Relaxed surfaces of NiPt2Bi3 (P63/mmc)

Miller indices refer to the conventional cell with roughly a = 4.3 Å, c = 16.1 Å. A slab's termination, or an adsorbate's site, needn't be the most stable one. Unless it was free, the lattice is the bulk crystal's, which may come from another functional.

A (11-20) slab (24 Bi, 8 Ni and 16 Pt atoms), relaxed in r2SCAN:
48
Lattice="7.4736 0 0 0 16.2073 0 0 0 20.9323" pbc="T T F"
Bi 5.075 4.052 7.146
Bi 2.399 12.155 7.146
Bi 2.334 1.22 7.228
Bi 2.334 6.883 7.228
Bi 5.14 9.324 7.228
Bi 5.14 14.987 7.228
Pt 7.441 2.64 7.543
Pt 7.441 5.463 7.543
Pt 0.033 10.744 7.543
Pt 0.033 13.567 7.543
Ni 0 0 7.612
Ni 0 8.104 7.612
Pt 3.737 2.629 9.246
Pt 3.737 5.474 9.246
Pt 3.737 10.733 9.246
Pt 3.737 13.578 9.246
Ni 3.737 0 9.294
Ni 3.737 8.104 9.294
Bi 6.173 1.258 9.482
Bi 1.286 4.052 9.472
Bi 6.173 6.846 9.482
Bi 1.301 9.361 9.482
Bi 6.188 12.155 9.472
Bi 1.301 14.949 9.482
Bi 2.436 1.258 11.45
Bi 5.023 4.052 11.46
Bi 2.436 6.846 11.45
Bi 5.038 9.361 11.45
Bi 2.451 12.155 11.46
Bi 5.038 14.949 11.45
Ni 0 0 11.638
Ni 0 8.104 11.638
Pt 0 2.629 11.686
Pt 0 5.474 11.686
Pt 0 10.733 11.686
Pt 0 13.578 11.686
Ni 3.737 0 13.32
Ni 3.737 8.104 13.32
Pt 3.704 2.64 13.39
Pt 3.704 5.463 13.39
Pt 3.77 10.744 13.39
Pt 3.77 13.567 13.39
Bi 6.07 1.22 13.704
Bi 6.07 6.883 13.704
Bi 1.403 9.324 13.704
Bi 1.403 14.987 13.704
Bi 1.338 4.052 13.786
Bi 6.135 12.155 13.786

A (11-20) slab with H added as an adsorbate (24 Bi, 1 H, 8 Ni and 16 Pt atoms), relaxed in r2SCAN with the first 24 atoms held:
49
Lattice="7.4736 0 0 0 16.2073 0 0 0 20.9323" pbc="T T F"
Bi 5.075 4.052 5.896
Bi 2.399 12.155 5.896
Bi 2.334 1.22 5.978
Bi 2.334 6.883 5.978
Bi 5.14 9.324 5.978
Bi 5.14 14.987 5.978
Pt 7.441 2.64 6.293
Pt 7.441 5.463 6.293
Pt 0.033 10.744 6.293
Pt 0.033 13.567 6.293
Ni 0 0 6.362
Ni 0 8.104 6.362
Ni 3.737 0 8.044
Pt 3.737 2.629 7.996
Pt 3.737 5.474 7.996
Ni 3.737 8.104 8.044
Pt 3.737 10.733 7.996
Pt 3.737 13.578 7.996
Bi 6.173 1.258 8.232
Bi 1.286 4.052 8.222
Bi 6.173 6.846 8.232
Bi 1.301 9.361 8.232
Bi 6.188 12.155 8.222
Bi 1.301 14.949 8.232
Bi 2.42 1.245 10.196
Bi 5.004 4.052 10.221
Bi 2.42 6.859 10.196
Bi 5.034 9.382 10.236
Bi 2.462 12.155 10.172
Bi 5.034 14.929 10.236
Ni 7.448 0.006 10.382
Pt 7.462 2.636 10.446
Pt 7.462 5.467 10.446
Ni 7.448 8.098 10.382
Pt 0.029 10.734 10.44
Pt 0.029 13.576 10.44
Pt 3.671 2.631 12.138
Pt 3.671 5.473 12.138
Ni 3.707 8.123 12.078
Ni 3.707 16.188 12.078
Pt 3.695 10.742 12.232
Pt 3.695 13.569 12.232
Bi 6.045 1.217 12.45
Bi 6.045 6.887 12.45
Bi 1.333 9.271 12.491
Bi 6.16 12.155 12.507
Bi 1.333 15.04 12.491
Bi 1.318 4.052 12.552
H 3.151 12.155 13.131

A (11-20) slab with H added as an adsorbate (24 Bi, 1 H, 8 Ni and 16 Pt atoms), relaxed in r2SCAN with the first 24 atoms held:
49
Lattice="7.4736 0 0 0 16.2073 0 0 0 20.9323" pbc="T T F"
Bi 5.075 4.052 5.896
Bi 2.399 12.155 5.896
Bi 2.334 1.22 5.978
Bi 2.334 6.883 5.978
Bi 5.14 9.324 5.978
Bi 5.14 14.987 5.978
Pt 7.441 2.64 6.293
Pt 7.441 5.463 6.293
Pt 0.033 10.744 6.293
Pt 0.033 13.567 6.293
Ni 0 0 6.362
Ni 0 8.104 6.362
Ni 3.737 0 8.044
Pt 3.737 2.629 7.996
Pt 3.737 5.474 7.996
Ni 3.737 8.104 8.044
Pt 3.737 10.733 7.996
Pt 3.737 13.578 7.996
Bi 6.173 1.258 8.232
Bi 1.286 4.052 8.222
Bi 6.173 6.846 8.232
Bi 1.301 9.361 8.232
Bi 6.188 12.155 8.222
Bi 1.301 14.949 8.232
Bi 2.45 1.255 10.169
Bi 5.011 4.015 10.242
Bi 2.415 6.837 10.196
Bi 5.023 9.355 10.216
Bi 2.439 12.166 10.205
Bi 5.025 14.979 10.247
Ni 0.03 0.002 10.392
Pt 0.029 2.641 10.44
Pt 7.435 5.477 10.436
Ni 7.462 8.106 10.391
Pt 7.463 10.737 10.439
Pt 7.448 13.569 10.435
Pt 3.67 5.44 12.133
Ni 3.694 8.093 12.071
Pt 3.729 10.745 12.139
Ni 3.656 0.011 12.173
Pt 3.721 13.579 12.157
Pt 3.627 2.642 12.258
Bi 6.095 1.219 12.43
Bi 6.031 6.887 12.452
Bi 1.368 9.314 12.466
Bi 6.093 12.155 12.53
Bi 1.322 14.954 12.504
Bi 1.263 4.094 12.577
H 3.077 1.261 13.093

A (11-20) slab with S added as an adsorbate (24 Bi, 8 Ni, 16 Pt and 1 S atoms), relaxed in r2SCAN with the first 24 atoms held:
49
Lattice="7.4736 0 0 0 16.2073 0 0 0 20.9323" pbc="T T F"
Bi 5.075 4.052 5.896
Bi 2.399 12.155 5.896
Bi 2.334 1.22 5.978
Bi 2.334 6.883 5.978
Bi 5.14 9.324 5.978
Bi 5.14 14.987 5.978
Pt 7.441 2.64 6.293
Pt 7.441 5.463 6.293
Pt 0.033 10.744 6.293
Pt 0.033 13.567 6.293
Ni 0 0 6.362
Ni 0 8.104 6.362
Ni 3.737 0 8.044
Pt 3.737 2.629 7.996
Pt 3.737 5.474 7.996
Ni 3.737 8.104 8.044
Pt 3.737 10.733 7.996
Pt 3.737 13.578 7.996
Bi 6.173 1.258 8.232
Bi 1.286 4.052 8.222
Bi 6.173 6.846 8.232
Bi 1.301 9.361 8.232
Bi 6.188 12.155 8.222
Bi 1.301 14.949 8.232
Bi 2.495 1.258 10.18
Bi 2.406 6.834 10.199
Bi 5.017 9.354 10.212
Bi 2.43 12.179 10.209
Bi 5.023 14.986 10.25
Bi 4.997 3.993 10.279
Pt 0.054 2.647 10.426
Pt 7.409 5.49 10.441
Ni 7.458 8.114 10.388
Pt 7.456 10.741 10.434
Pt 7.419 13.568 10.425
Ni 0.068 16.193 10.428
Ni 3.691 8.1 12.076
Pt 3.726 10.744 12.139
Ni 3.779 0.001 12.2
Pt 3.643 5.46 12.153
Pt 3.692 13.576 12.171
Pt 3.622 2.668 12.299
Bi 6.166 1.27 12.455
Bi 6.019 6.894 12.463
Bi 1.362 9.321 12.463
Bi 6.069 12.161 12.521
Bi 1.219 4.112 12.589
Bi 1.31 14.992 12.578
S 2.711 1.055 13.729

A (11-20) slab with S added as an adsorbate (24 Bi, 8 Ni, 16 Pt and 1 S atoms), relaxed in r2SCAN with the first 24 atoms held:
49
Lattice="7.4736 0 0 0 16.2073 0 0 0 20.9323" pbc="T T F"
Bi 5.075 4.052 5.896
Bi 2.399 12.155 5.896
Bi 2.334 1.22 5.978
Bi 2.334 6.883 5.978
Bi 5.14 9.324 5.978
Bi 5.14 14.987 5.978
Pt 7.441 2.64 6.293
Pt 7.441 5.463 6.293
Pt 0.033 10.744 6.293
Pt 0.033 13.567 6.293
Ni 0 0 6.362
Ni 0 8.104 6.362
Ni 3.737 0 8.044
Pt 3.737 2.629 7.996
Pt 3.737 5.474 7.996
Ni 3.737 8.104 8.044
Pt 3.737 10.733 7.996
Pt 3.737 13.578 7.996
Bi 6.173 1.258 8.232
Bi 1.286 4.052 8.222
Bi 6.173 6.846 8.232
Bi 1.301 9.361 8.232
Bi 6.188 12.155 8.222
Bi 1.301 14.949 8.232
Bi 4.962 4.052 10.208
Bi 5.058 9.339 10.209
Bi 2.474 12.155 10.217
Bi 5.058 14.972 10.209
Bi 2.441 1.297 10.253
Bi 2.441 6.808 10.252
Pt 7.418 2.629 10.441
Pt 7.418 5.474 10.441
Ni 0.048 8.114 10.373
Pt 0.015 10.744 10.439
Pt 0.015 13.567 10.439
Ni 0.048 16.197 10.373
Ni 3.784 0.004 12.102
Ni 3.784 8.099 12.102
Pt 3.794 10.736 12.145
Pt 3.794 13.574 12.145
Pt 3.728 2.591 12.282
Pt 3.727 5.513 12.281
Bi 1.427 9.314 12.448
Bi 1.427 14.997 12.448
Bi 6.181 1.18 12.516
Bi 1.252 4.052 12.534
Bi 6.181 6.923 12.516
Bi 6.149 12.155 12.545
S 4.685 4.053 13.809
